Relaxed point defects in PAl4Cu3S6 (R3)

Each is one defect in a periodic cell, named by the atoms that it adds and removes. Nearby atoms may have rearranged, and its site needn't be the most stable one. Unless it was free, the lattice is the bulk crystal's, which may come from another functional.

Cu in place of one S atom (Al16Cu13P4S23, charge +1), loosely relaxed in r2SCAN:
56
Lattice="-4.9654 -8.6003 0 4.9654 -8.6003 0 0 -5.7336 12.2471" pbc="T T T"
S -0.655 -13.464 0
S 0.732 -3.664 0.007
Al -2.185 -6.142 2.244
Al 0.008 -17.198 2.27
Cu -0.696 -13.567 2.308
Cu 2.177 -11.045 2.312
Cu -1.403 -9.823 2.296
Al 1.483 -7.417 2.252
Al 0.732 -3.625 2.282
S 1.436 -13.101 3.043
S -2.12 -11.881 3.033
S -2.85 -8.171 3.034
P 0.005 -5.756 3.009
S -1.395 -15.616 3.06
S 4.311 -10.61 3.065
S 0.728 -9.388 3.067
Al 1.526 -13.088 5.299
Al -2.173 -11.949 5.285
Al 0.7 -9.261 5.331
Cu -3.215 -8.238 5.256
Cu -1.414 -15.565 5.374
Cu 4.303 -10.711 5.371
Al 0.016 -5.85 5.367
P 0.004 -11.443 6.038
S 0.746 -15.064 6.144
S -2.869 -13.936 6.133
S 3.611 -12.779 6.128
S -3.493 -10.277 6.123
S 2.831 -9.036 6.103
Cu -1.01 -7.858 6.351
Al 0.716 -15.075 8.42
Cu -2.783 -13.913 8.432
Cu 3.548 -12.635 8.421
Al 0.039 -11.476 8.384
Al -3.521 -10.302 8.396
Al 2.769 -9.039 8.371
Cu -0.74 -7.822 8.848
P 0.002 -17.204 9.11
S -1.414 -9.903 9.143
S 2.828 -14.694 9.175
S -0.662 -13.464 9.188
S -4.234 -12.274 9.196
S 2.098 -11.027 9.197
S 1.444 -7.365 9.171
Al 0.738 -20.801 11.467
Al 0.017 -17.186 11.473
Al -3.481 -16.019 11.463
Al 2.766 -14.742 11.463
Cu -0.702 -13.543 11.501
Cu 2.182 -11.047 11.509
Cu -1.412 -9.778 11.461
S 2.106 -16.754 12.245
S -1.397 -15.598 12.237
S 1.43 -13.092 12.238
S -2.116 -11.849 12.222
P 0.008 -5.731 12.17

Cu in place of one S atom (Al16Cu13P4S23, charge +3), loosely relaxed in r2SCAN:
56
Lattice="-4.9654 -8.6003 0 4.9654 -8.6003 0 0 -5.7336 12.2471" pbc="T T T"
S -0.658 -13.537 0.04
S 2.11 -11.075 0.001
S -1.4 -9.899 0.039
S 0.727 -3.693 0.022
Al -0.04 -17.301 2.249
Cu 2.199 -10.857 2.248
Al 1.398 -7.43 2.242
Al -2.109 -6.14 2.16
Cu -0.753 -13.532 2.315
Cu -1.418 -9.828 2.338
Al 0.738 -3.626 2.266
S -1.415 -15.655 3.034
S 1.464 -13.032 2.966
P 0.007 -5.733 3.02
S -2.135 -11.866 3.075
S 4.295 -10.659 3.13
S 0.69 -9.379 3.121
S -2.932 -8.11 3.067
Cu 0.691 -14.961 3.891
Cu -1.878 -15.643 5.201
Al 1.642 -12.765 5.181
Cu -2.542 -8.482 5.208
Al -2.221 -11.906 5.329
Cu 4.226 -10.744 5.437
Al 0.711 -9.322 5.395
Al 0.002 -5.747 5.363
P -0.021 -11.468 6.088
S -3.569 -10.261 6.138
S -2.88 -13.907 6.159
S 3.568 -12.782 6.228
S 2.836 -9.043 6.161
S -0.698 -7.728 6.194
Al 0.036 -11.41 8.45
Al -3.469 -10.28 8.419
Al 2.731 -8.999 8.441
Cu -2.9 -13.929 8.456
Cu 3.526 -12.621 8.535
Cu -0.736 -7.811 8.503
Al 0.677 -15.059 9.106
S -0.765 -13.425 9.114
P -0.02 -17.235 9.17
S 2.848 -14.701 9.228
S -4.256 -12.246 9.201
S 2.089 -11.006 9.244
S -1.405 -9.857 9.203
S 1.396 -7.358 9.203
Cu -0.641 -13.67 11.383
Al 0.754 -20.838 11.463
Al -0.006 -17.257 11.541
Al -3.483 -16.062 11.463
Al 2.815 -14.785 11.508
Cu -1.406 -9.846 11.505
Cu 2.174 -11.082 11.553
P -4.928 -14.367 12.186
S 1.434 -13.136 12.243
S -2.072 -11.931 12.179

Cu in place of one S atom (Al16Cu13P4S23, charge -1), loosely relaxed in r2SCAN:
56
Lattice="-4.9654 -8.6003 0 4.9654 -8.6003 0 0 -5.7336 12.2471" pbc="T T T"
S -1.426 -9.907 0.009
S -2.148 -6.123 0.01
S 0.707 -3.662 0.045
S -0.682 -13.508 0.061
S 1.425 -7.382 0.062
Cu 2.232 -10.923 2.229
Al -0.002 -17.182 2.283
Cu -1.387 -9.886 2.314
Al 1.496 -7.408 2.339
Al -2.229 -6.105 2.294
Al 0.742 -3.609 2.314
Cu -0.666 -13.588 2.38
S 1.468 -12.948 2.916
S -2.839 -8.207 2.934
P 0.005 -5.731 3.024
S -2.118 -11.907 3.1
S 4.331 -10.583 3.088
S 0.738 -9.397 3.099
S -1.372 -15.613 3.195
Cu -2.393 -7.149 4.912
Al 1.744 -13.402 5.164
Al -2.166 -11.908 5.382
Cu 4.41 -10.614 5.401
Al 0.73 -9.505 5.375
Al -0.091 -5.716 5.399
Cu -1.764 -15.615 5.503
Cu 0.56 -15.285 5.962
P 0.098 -11.703 6.028
S -3.418 -10.184 6.136
S -0.61 -7.82 6.142
S -2.961 -13.87 6.199
S 3.643 -12.599 6.168
S 2.814 -9.103 6.178
Al 0.478 -15.16 8.275
Al -0.017 -11.557 8.385
Al -3.519 -10.315 8.375
Al 2.721 -9.096 8.448
Cu -2.83 -13.943 8.507
Cu 3.488 -12.717 8.464
Cu -0.793 -7.827 8.464
S 2.685 -14.769 9.107
P -0.06 -17.293 9.178
S -4.289 -12.28 9.222
S 2.033 -11.084 9.248
S -1.416 -9.938 9.163
S 1.371 -7.417 9.202
S -0.727 -13.501 9.293
Al 2.709 -14.753 11.367
Al 0.719 -20.821 11.479
Al -0.016 -17.235 11.499
Al -3.521 -16.025 11.466
Cu 2.148 -11.063 11.55
Cu -1.428 -9.824 11.469
Cu -0.718 -13.545 11.594
S 2.091 -16.76 12.197
P 4.909 -14.344 12.167

Cu in place of one S atom (Al16Cu13P4S23, charge -3), relaxed in r2SCAN:
56
Lattice="-4.9654 -8.6003 0 4.9654 -8.6003 0 0 -5.7336 12.2471" pbc="T T T"
S -2.176 -6.142 0.043
S 0.732 -3.638 0.036
S -1.39 -9.863 0.05
Al 1.431 -7.35 2.15
Al 0.034 -17.184 2.328
Cu -0.696 -13.508 2.323
Cu 2.276 -11.148 2.26
Al -2.158 -6.175 2.326
Al 0.734 -3.708 2.325
Cu -1.402 -9.779 2.393
S 0.869 -9.416 2.84
S -1.428 -15.59 3.026
S 1.445 -13.111 3.099
S -2.147 -11.872 3.111
S 4.361 -10.641 3.064
S -2.878 -8.151 3.149
P 0 -5.789 3.104
Al 1.343 -8.683 4.964
Cu -1.428 -15.521 5.417
Al 1.509 -13.02 5.414
Al -2.223 -12.02 5.419
Cu 4.466 -10.956 5.386
Al -0.26 -6.665 5.66
P -0.067 -11.34 5.993
Cu -2.399 -7.998 5.971
S 3.663 -12.962 6.073
S 3.263 -9.112 6.054
S 0.744 -15.036 6.154
S -3.004 -14.02 6.15
S -3.435 -10.228 6.183
Cu -0.272 -9.03 6.488
Al 1.737 -8.946 7.82
Cu 3.45 -12.557 8.326
Al -0.081 -11.366 8.333
Cu -0.952 -7.696 8.258
Al 0.645 -15.074 8.433
Cu -2.844 -13.839 8.424
Al 1.371 -18.742 8.453
P -0.183 -17.14 9.076
S 2.005 -10.892 9.076
S 2.757 -14.611 9.18
S -0.715 -13.406 9.189
S -4.314 -12.178 9.184
S -1.503 -9.857 9.291
S 1.315 -7.217 9.284
Al 0.699 -20.772 11.44
Al 0.005 -17.144 11.357
Al 2.765 -14.726 11.424
Cu 2.183 -10.952 11.375
Al -3.478 -15.981 11.491
Cu -0.729 -13.541 11.491
Cu -1.431 -9.825 11.569
S 1.443 -13.023 12.142
P -0.011 -22.897 12.221
S -0.667 -19.15 12.242
S 2.089 -16.734 12.21

Cu in place of one S atom (Al16Cu13P4S23, charge +2, atomic moments summing to 0.6 μB), loosely relaxed in r2SCAN:
56
Lattice="-4.9654 -8.6003 0 4.9654 -8.6003 0 0 -5.7336 12.2471" pbc="T T T"
S -0.665 -13.5 0.044
S -1.415 -9.88 0.023
S 0.725 -3.677 0.021
Al -0.031 -17.278 2.23
Al -2.16 -6.112 2.199
Cu 2.186 -10.975 2.276
Cu -1.429 -9.834 2.329
Al 1.412 -7.431 2.252
Al 0.743 -3.626 2.277
Cu -0.657 -13.57 2.369
S -1.403 -15.646 3.026
S 1.466 -13.061 3.034
S -2.924 -8.117 3.043
P 0.004 -5.737 3.016
S -2.121 -11.883 3.07
S 4.299 -10.644 3.107
S 0.706 -9.399 3.089
Cu 0.633 -15.161 4.322
Cu -1.704 -15.564 5.26
Al 1.483 -13.173 5.345
Al -2.193 -11.877 5.333
Cu -2.698 -8.255 5.282
Cu 4.25 -10.715 5.419
Al 0.734 -9.364 5.359
Al -0.005 -5.727 5.369
P 0.01 -11.494 6.081
S -3.551 -10.219 6.124
S 2.849 -9.01 6.13
S -2.882 -13.876 6.16
S 3.543 -12.753 6.162
S -0.679 -7.747 6.152
Al 0.027 -11.424 8.424
Al -3.471 -10.28 8.398
Al 2.736 -9.012 8.401
Cu -2.85 -13.918 8.462
Cu 3.538 -12.621 8.452
Cu -0.713 -7.824 8.455
Al 0.712 -15.082 8.808
P -0.019 -17.23 9.147
S 2.857 -14.707 9.181
S -0.712 -13.449 9.168
S -4.249 -12.244 9.192
S 2.093 -11.013 9.222
S -1.404 -9.864 9.197
S 1.413 -7.364 9.189
Al 0.732 -20.808 11.458
Al -0.005 -17.221 11.527
Al -3.496 -16.044 11.453
Al 2.781 -14.766 11.469
Cu -0.693 -13.589 11.469
Cu 2.176 -11.057 11.532
Cu -1.416 -9.809 11.5
S 2.099 -16.779 12.242
S 1.429 -13.116 12.243
S -2.11 -11.883 12.201
P 0.012 -5.746 12.157

Cu in place of one S atom (Al16Cu13P4S23, charge -2, atomic moments summing to 0.4 μB), loosely relaxed in r2SCAN:
56
Lattice="-4.9654 -8.6003 0 4.9654 -8.6003 0 0 -5.7336 12.2471" pbc="T T T"
S -0.693 -13.501 0.032
S -1.417 -9.915 0.011
S 1.39 -7.393 0.018
S 0.705 -3.665 0.046
S -2.158 -6.134 0.068
Cu 2.214 -10.944 2.249
Al -0.004 -17.19 2.308
Cu -0.681 -13.568 2.347
Cu -1.393 -9.899 2.317
Al 1.445 -7.417 2.293
Al 0.727 -3.616 2.32
Al -2.254 -6.112 2.387
S 1.431 -12.954 2.945
S -2.849 -8.236 2.969
P -0.006 -5.728 3.013
S -1.433 -15.612 3.06
S -2.139 -11.913 3.104
S 4.313 -10.591 3.104
S 0.724 -9.405 3.1
Cu -2.385 -7.136 4.94
Al 1.67 -13.482 5.213
Cu -1.756 -15.548 5.325
Al -2.19 -11.965 5.394
Cu 4.383 -10.582 5.432
Al 0.733 -9.515 5.39
Al -0.231 -5.729 5.39
Cu 0.491 -15.336 5.984
P 0.079 -11.718 6.021
S -3.421 -10.22 6.15
S 2.814 -9.02 6.14
S -3.045 -13.912 6.163
S 3.578 -12.559 6.176
S -0.606 -7.866 6.182
Al 0.696 -15.1 8.264
Al 0.004 -11.557 8.369
Al -3.499 -10.301 8.387
Al 2.768 -9.049 8.409
Cu -2.798 -13.934 8.463
Cu 3.529 -12.685 8.466
Cu -0.745 -7.85 8.487
P -0.011 -17.24 9.155
S 2.824 -14.744 9.2
S -4.246 -12.273 9.235
S 2.061 -11.043 9.215
S -1.394 -9.948 9.189
S 1.415 -7.398 9.216
S -0.683 -13.514 9.26
Al 2.749 -14.752 11.431
Al 0.732 -20.814 11.494
Al -0.005 -17.233 11.472
Al -3.512 -16.027 11.475
Cu 2.134 -11.07 11.52
Cu -1.44 -9.847 11.496
Cu -0.761 -13.548 11.552
S 2.094 -16.766 12.214
P 4.945 -14.338 12.201

Cu in place of one S atom (Al16Cu13P4S23, charge -4, atomic moments summing to 0.3 μB), relaxed in r2SCAN:
56
Lattice="-4.9654 -8.6003 0 4.9654 -8.6003 0 0 -5.7336 12.2471" pbc="T T T"
S -1.397 -9.879 0.032
S 1.445 -7.298 -0.001
S 0.737 -3.646 0.036
S -2.183 -6.159 0.052
Al 0.077 -17.177 2.291
Cu -0.653 -13.482 2.299
Cu 2.298 -11.145 2.264
Al 1.463 -7.392 2.32
Al -2.163 -6.179 2.333
Al 0.718 -3.715 2.33
Cu -1.405 -9.834 2.374
S 0.83 -9.492 2.836
S -1.326 -15.57 2.986
S 1.459 -13.104 3.114
S -2.159 -11.898 3.115
S 4.375 -10.623 3.055
S -2.846 -8.176 3.126
P -0.019 -5.78 3.109
Al 1.384 -8.509 4.867
Cu -1.435 -15.486 5.365
Al 1.482 -12.998 5.43
Al -2.227 -12.021 5.427
Cu 4.453 -10.946 5.385
Al -0.308 -6.631 5.633
P -0.087 -11.331 6.013
S 3.261 -9.086 6.038
Cu -2.407 -7.975 6.049
S 3.638 -12.937 6.097
S 0.738 -15.025 6.159
S -3.017 -14.005 6.16
S -3.443 -10.227 6.184
Cu -0.247 -8.979 6.396
Al 1.702 -8.956 7.75
Cu -0.998 -7.732 8.233
Al -0.091 -11.387 8.336
Al 1.382 -18.736 8.449
Al 0.66 -15.08 8.431
Cu -2.843 -13.849 8.433
Cu 3.437 -12.556 8.355
P -0.174 -17.141 9.074
S 1.992 -10.882 9.074
S 2.756 -14.612 9.209
S -0.712 -13.425 9.212
S -4.313 -12.176 9.183
S -1.505 -9.89 9.319
S 1.307 -7.238 9.255
Al 0.013 -17.147 11.35
Al 0.699 -20.783 11.439
Cu 2.166 -10.989 11.379
Al -3.481 -15.996 11.457
Al 2.748 -14.711 11.452
Cu -0.707 -13.544 11.514
Cu -1.426 -9.846 11.59
S -0.67 -19.151 12.223
S 2.094 -16.741 12.208
P 4.959 -14.316 12.192

Cu in place of one P atom (Al16Cu13P3S24, charge +2), loosely relaxed in r2SCAN:
56
Lattice="-4.9654 -8.6003 0 4.9654 -8.6003 0 0 -5.7336 12.2471" pbc="T T T"
S -0.655 -13.518 0.006
S 2.12 -11.022 0.014
S -1.427 -9.889 0.008
S 1.475 -7.341 0.001
S 0.655 -3.592 0.009
Cu -0.67 -13.51 2.301
Cu 2.097 -11.052 2.311
Cu -1.4 -9.878 2.309
Al 1.449 -7.437 2.275
Al -2.214 -6.141 2.27
Al 0.748 -3.617 2.282
S -1.409 -15.562 3.004
S 4.247 -10.641 3.015
S -2.833 -8.203 2.993
P -0.005 -5.738 2.984
S 1.43 -13.102 3.069
S -2.128 -11.895 3.06
S 0.709 -9.401 3.075
Al 0.001 -17.201 3.456
Cu -1.398 -15.574 5.308
Al 1.492 -13.123 5.331
Al -2.182 -11.938 5.322
Cu 4.26 -10.657 5.312
Al 0.684 -9.349 5.339
Cu -2.843 -8.206 5.294
Al 0.001 -5.725 5.342
S 0.728 -15.124 6.104
S -2.87 -13.934 6.135
S 3.572 -12.725 6.143
P -0.001 -11.475 6.07
S -3.529 -10.26 6.089
S 2.815 -9.018 6.094
S -0.7 -7.735 6.13
Al -3.45 -10.217 8.347
Al 0.631 -15.078 8.363
Al 0.002 -11.455 8.415
Al 2.8 -9.102 8.351
Cu -2.853 -13.923 8.472
Cu 3.56 -12.707 8.483
Cu -0.703 -7.768 8.466
P -0.001 -17.209 9.115
S 1.453 -7.408 9.144
S 2.776 -14.746 9.156
S -0.689 -13.464 9.205
S -4.228 -12.216 9.153
S 2.085 -11.045 9.218
S -1.397 -9.858 9.2
Cu -0.014 -5.735 10.314
Al 0.723 -20.843 11.429
Al -3.486 -16.006 11.417
Al 2.744 -14.748 11.427
Al 0.018 -17.207 11.476
Cu -0.669 -13.577 11.517
Cu 2.14 -10.96 11.536
Cu -1.488 -9.87 11.506
S -2.162 -11.942 12.244

Cu in place of one P atom (Al16Cu13P3S24, charge -2), loosely relaxed in r2SCAN:
56
Lattice="-4.9654 -8.6003 0 4.9654 -8.6003 0 0 -5.7336 12.2471" pbc="T T T"
S 2.059 -11.035 -0.001
S -1.257 -9.985 0.013
Cu -0.125 -0.312 0.08
Cu -0.731 -13.561 2.246
Al 1.5 -7.353 2.241
Al 0.69 -3.484 2.225
Al 0.038 -17.146 2.286
Cu 2.2 -11.048 2.312
Cu -1.424 -9.736 2.317
Al -2.199 -6.172 2.252
S 1.415 -13.102 3.049
S -2.136 -11.833 3.017
P 0.005 -5.664 2.957
S -1.43 -15.561 3.141
S 0.749 -9.349 3.061
S 4.29 -10.583 3.194
S -2.826 -8.119 3.198
Al 1.445 -13.168 5.308
Al -2.207 -11.871 5.274
Al 0.742 -9.334 5.318
Al -0.012 -5.7 5.305
Cu -1.481 -15.558 5.413
Cu 4.27 -10.755 5.452
Cu -2.767 -8.154 5.483
P -0.007 -11.464 6.045
S 0.673 -15.131 6.14
S -2.899 -13.858 6.085
S -3.52 -10.236 6.141
S 2.843 -9.046 6.122
S 3.512 -12.786 6.161
S -0.61 -7.719 6.155
Al 0.674 -15.121 8.407
Cu -2.804 -13.928 8.38
Al -0.015 -11.469 8.414
Al -3.495 -10.347 8.412
Al 2.77 -9.081 8.383
Cu 3.507 -12.706 8.49
Cu -0.725 -7.805 8.491
P -0.008 -17.274 9.123
S 1.475 -7.398 9.087
S 2.739 -14.765 9.151
S -0.693 -13.486 9.189
S -4.255 -12.315 9.171
S 2.054 -11.045 9.226
S -1.415 -9.888 9.203
Al -3.301 -15.566 11.329
Al 0.046 -17.402 11.496
Al 2.76 -14.648 11.469
Cu -0.756 -13.598 11.548
Al -4.217 -12.761 11.473
Cu 2.106 -10.842 11.597
Cu -1.427 -9.816 11.566
S -0.62 -19.46 12.196
S 1.326 -12.977 12.239
S -2.177 -11.889 12.238
S 0.676 -9.045 12.212

Cu in place of one P atom (Al16Cu13P3S24, charge -4), loosely relaxed in r2SCAN:
56
Lattice="-4.9654 -8.6003 0 4.9654 -8.6003 0 0 -5.7336 12.2471" pbc="T T T"
S 0.75 -3.636 0.005
Al 0.003 -17.193 1.729
Al 1.518 -7.397 2.231
Al -2.21 -6.227 2.222
Al 0.658 -3.582 2.24
Cu -0.771 -13.596 2.265
Cu 2.212 -11.092 2.279
Cu -1.445 -9.749 2.275
S 1.411 -13.136 3.046
S -2.161 -11.861 3.042
P -0.007 -5.746 2.984
S -1.401 -15.652 3.073
S 4.307 -10.582 3.087
S 0.732 -9.393 3.064
S -2.919 -8.16 3.091
Cu -1.484 -15.562 5.334
Al 1.456 -13.173 5.288
Al -2.222 -11.881 5.284
Al 0.74 -9.347 5.305
Al -0.004 -5.729 5.309
Cu 4.28 -10.737 5.351
Cu -2.782 -8.145 5.356
P -0.008 -11.475 6.043
S 0.673 -15.123 6.124
S -2.895 -13.878 6.116
S 3.533 -12.777 6.124
S -3.521 -10.216 6.117
S 2.841 -9.046 6.112
S -0.639 -7.743 6.13
Al 0.713 -15.076 8.401
Al 0.003 -11.456 8.419
Al -3.486 -10.28 8.396
Al 2.767 -9.045 8.392
Cu -2.858 -13.935 8.47
Cu 3.575 -12.746 8.491
Cu -0.665 -7.748 8.492
P -0.001 -17.205 9.116
S 2.761 -14.774 9.183
S -0.679 -13.459 9.189
S -4.226 -12.202 9.179
S 2.087 -11.054 9.192
S -1.393 -9.866 9.187
S 1.489 -7.424 9.184
Cu 0.022 -5.714 10.172
Al -0.004 -17.188 11.523
Cu -0.724 -13.543 11.573
Cu 2.158 -11.088 11.59
Cu -1.417 -9.788 11.59
Al 3.334 -14.662 11.944
Al 0.522 -21.336 11.971
Al -3.872 -15.592 11.961
S -0.652 -19.221 12.217
S 2.082 -16.735 12.23
S -1.436 -15.612 12.228
S 1.439 -13.158 12.245
S -2.178 -11.861 12.234

Cu in place of one P atom (Al16Cu13P3S24, charge +1, atomic moments summing to 0.5 μB), loosely relaxed in r2SCAN:
56
Lattice="-4.9654 -8.6003 0 4.9654 -8.6003 0 0 -5.7336 12.2471" pbc="T T T"
S -1.312 -9.917 0.021
S 1.409 -7.304 0.001
Al 0.758 -3.597 2.245
Cu -0.667 -13.517 2.261
Cu 2.096 -11.05 2.289
Cu -1.391 -9.872 2.311
Al 1.425 -7.426 2.251
Al -2.201 -6.128 2.255
S -1.419 -15.568 2.967
S 4.246 -10.639 3.017
S -2.834 -8.194 2.984
P -0.003 -5.712 2.986
S 1.426 -13.102 3.064
S -2.118 -11.896 3.054
S 0.718 -9.393 3.084
Al -0.005 -17.195 3.46
Cu -1.414 -15.603 5.266
Al 1.481 -13.132 5.326
Al -2.184 -11.942 5.313
Cu 4.258 -10.657 5.313
Al 0.682 -9.347 5.343
Cu -2.842 -8.21 5.294
Al -0.009 -5.726 5.338
S 0.699 -15.135 6.083
S -2.87 -13.947 6.104
S 3.56 -12.731 6.141
P -0.007 -11.478 6.073
S -3.528 -10.269 6.095
S 2.804 -9.028 6.114
S -0.702 -7.735 6.14
Al 0.606 -15.101 8.357
Cu -2.862 -13.937 8.436
Al -0.014 -11.469 8.429
Al -3.476 -10.256 8.368
Al 2.76 -9.1 8.388
Cu 3.541 -12.729 8.492
Cu -0.72 -7.749 8.499
P -0.024 -17.236 9.108
S 2.705 -14.757 9.128
S -0.719 -13.479 9.19
S -4.241 -12.244 9.164
S 2.068 -11.061 9.227
S -1.411 -9.864 9.19
S 1.445 -7.407 9.17
Cu -0.03 -5.746 10.397
Al 2.758 -14.697 11.443
Al 0.795 -20.996 11.475
Al 0.053 -17.277 11.474
Al -3.416 -15.803 11.486
Cu -0.697 -13.579 11.514
Cu -1.425 -9.807 11.513
Cu 2.142 -10.939 11.561
S -0.614 -19.337 12.22
S 2.116 -16.747 12.246
S -2.105 -11.882 12.244
S 0.715 -9.219 12.239

Cu in place of one P atom (Al16Cu13P3S24, charge -1, atomic moments summing to 0.5 μB), relaxed in r2SCAN:
56
Lattice="-4.9654 -8.6003 0 4.9654 -8.6003 0 0 -5.7336 12.2471" pbc="T T T"
S 2.074 -11.073 0.037
S -1.223 -9.974 0.012
S 1.346 -7.231 0.029
Cu -0.051 -0.255 0.008
Al 0.685 -3.508 2.228
Al -0.144 -17.188 2.289
Cu -0.743 -13.574 2.251
Cu 2.14 -11.071 2.343
Cu -1.46 -9.755 2.319
Al 1.431 -7.351 2.284
Al -2.237 -6.173 2.252
S -2.148 -11.853 3.01
P -0.043 -5.661 2.981
S -1.476 -15.564 3.146
S 1.381 -13.125 3.072
S 0.704 -9.359 3.071
S -2.941 -8.151 3.079
S 4.243 -10.615 3.172
Al 1.442 -13.168 5.335
Al -2.21 -11.882 5.274
Al 0.721 -9.334 5.334
Al -0.023 -5.699 5.333
Cu -1.442 -15.554 5.44
Cu 4.26 -10.745 5.449
Cu -2.788 -8.173 5.374
S -2.893 -13.874 6.08
P -0.016 -11.464 6.054
S -3.526 -10.239 6.12
S 2.835 -9.04 6.115
S -0.66 -7.724 6.139
S 0.71 -15.145 6.165
S 3.511 -12.772 6.181
Al 0.737 -15.108 8.441
Cu -2.765 -13.92 8.375
Al 0.004 -11.464 8.416
Al -3.477 -10.327 8.389
Al 2.789 -9.07 8.373
Cu 3.509 -12.713 8.503
Cu -0.731 -7.788 8.476
P 0.015 -17.259 9.119
S -4.23 -12.31 9.141
S 1.478 -7.382 9.068
S -0.661 -13.485 9.195
S 2.075 -11.032 9.227
S -1.402 -9.878 9.19
S 2.793 -14.75 9.273
Al -3.232 -15.634 11.29
Al -4.124 -12.62 11.412
Al 0.063 -17.398 11.479
Cu -0.721 -13.593 11.527
Cu -1.387 -9.797 11.531
Al 2.706 -14.69 11.617
Cu 2.128 -10.845 11.577
S -0.596 -19.453 12.197
S -2.114 -11.864 12.231
S 0.708 -9.048 12.212

Cu in place of one P atom (Al16Cu13P3S24, charge -3, atomic moments summing to 0.5 μB), loosely relaxed in r2SCAN:
56
Lattice="-4.9654 -8.6003 0 4.9654 -8.6003 0 0 -5.7336 12.2471" pbc="T T T"
S -1.322 -9.928 0.003
Cu 4.885 -8.696 0.012
Al 0.011 -17.17 2.191
Al 1.51 -7.382 2.229
Al -2.209 -6.189 2.231
Al 0.685 -3.537 2.22
Cu -0.746 -13.562 2.269
Cu 2.206 -11.068 2.29
Cu -1.432 -9.742 2.308
S 1.412 -13.116 3.05
S -2.147 -11.838 3.034
P -0.001 -5.706 2.964
S -1.437 -15.575 3.149
S 0.749 -9.376 3.062
S 4.293 -10.618 3.175
S -2.851 -8.127 3.178
Al 1.45 -13.176 5.302
Al -2.214 -11.87 5.285
Al 0.748 -9.338 5.313
Al -0.004 -5.717 5.302
Cu -1.497 -15.552 5.416
Cu 4.276 -10.763 5.435
Cu -2.755 -8.138 5.451
P -0.002 -11.467 6.039
S 0.67 -15.131 6.137
S -2.907 -13.851 6.12
S -3.519 -10.214 6.129
S 2.846 -9.05 6.128
S 3.519 -12.799 6.154
S -0.605 -7.729 6.159
Al 0.695 -15.099 8.408
Cu -2.822 -13.931 8.432
Al -0.003 -11.464 8.41
Al -3.484 -10.307 8.401
Al 2.764 -9.059 8.399
Cu 3.54 -12.717 8.484
Cu -0.696 -7.796 8.499
P -0.003 -17.241 9.116
S 2.755 -14.769 9.162
S -0.69 -13.472 9.182
S -4.237 -12.255 9.158
S 2.076 -11.06 9.199
S -1.397 -9.878 9.195
S 1.477 -7.403 9.152
Al 0.707 -21.138 11.503
Al 0.019 -17.292 11.5
Al -3.482 -15.746 11.485
Al 2.838 -14.671 11.519
Cu -0.807 -13.554 11.528
Cu 2.14 -11.047 11.568
Cu -1.376 -9.771 11.559
S -0.648 -19.309 12.209
S 2.061 -16.777 12.229
S 1.301 -13.074 12.24
S -2.153 -11.816 12.232
S 0.774 -9.315 12.223

Cu in place of one Al atom (Al15Cu13P4S24, charge -2), loosely relaxed in r2SCAN:
56
Lattice="-4.9654 -8.6003 0 4.9654 -8.6003 0 0 -5.7336 12.2471" pbc="T T T"
S -0.67 -13.474 0.011
S 2.073 -11.017 0.007
S -1.408 -9.89 0.004
S 1.417 -7.394 -0.001
S -2.152 -6.124 0.009
S 0.719 -3.661 0.018
Al 0.007 -17.192 2.277
Cu -0.704 -13.566 2.316
Cu 2.167 -11.049 2.31
Cu -1.427 -9.83 2.307
Al 1.464 -7.436 2.252
Al -2.225 -6.153 2.265
Al 0.723 -3.623 2.281
P -0.011 -5.752 2.997
S -1.424 -15.625 3.056
S 1.423 -13.096 3.065
S -2.142 -11.887 3.078
S 4.307 -10.609 3.068
S 0.718 -9.401 3.092
S -2.871 -8.174 3.052
Cu -1.415 -15.534 5.375
Al 1.425 -13.231 5.359
Al -2.212 -11.906 5.361
Cu 4.246 -10.697 5.395
Al 0.718 -9.364 5.374
Cu -2.826 -8.169 5.382
Al -0.021 -5.73 5.365
S 0.702 -15.155 6.11
S -2.901 -13.914 6.133
S 3.53 -12.752 6.127
P -0.01 -11.491 6.073
S -3.545 -10.249 6.131
S 2.82 -9.01 6.128
S -0.673 -7.75 6.135
Cu 0.713 -15.126 8.421
Al -3.533 -10.249 8.428
Al 2.823 -9.046 8.423
Cu -2.779 -13.908 8.463
Cu 3.536 -12.687 8.474
Al -0.047 -11.512 8.458
Cu -0.711 -7.776 8.475
P 0.013 -17.17 9.097
S 2.849 -14.724 9.181
S -0.688 -13.467 9.209
S -4.243 -12.26 9.199
S 2.068 -11.04 9.184
S -1.417 -9.851 9.176
S 1.446 -7.39 9.182
Al 0.002 -17.201 11.395
Al -3.483 -16.017 11.434
Al 2.769 -14.766 11.37
Al 0.715 -20.814 11.453
Cu -0.732 -13.538 11.477
Cu 2.163 -11.071 11.493
Cu -1.448 -9.792 11.485
P 0.002 -5.745 12.183
